Relaxed crystal structures

K6SrBr8 (Fm-3m), relaxed in r2SCAN:
{"group": "Fm-3m", "cell": {"a": 13.224}, "sites": [["K", "24d", 0, 0.25, 0.25], ["Sr", "4a", 0, 0, 0], ["Br", "8c", 0.25, 0.25, 0.25], ["Br", "24e", 0.2307, 0, 0]]}

Li6MgI8 (Fm-3m), relaxed in r2SCAN:
{"group": "Fm-3m", "cell": {"a": 12.037}, "sites": [["Li", "24d", 0, 0.25, 0.25], ["Mg", "4a", 0, 0, 0], ["I", "8c", 0.25, 0.25, 0.25], ["I", "24e", 0.2439, 0, 0]]}
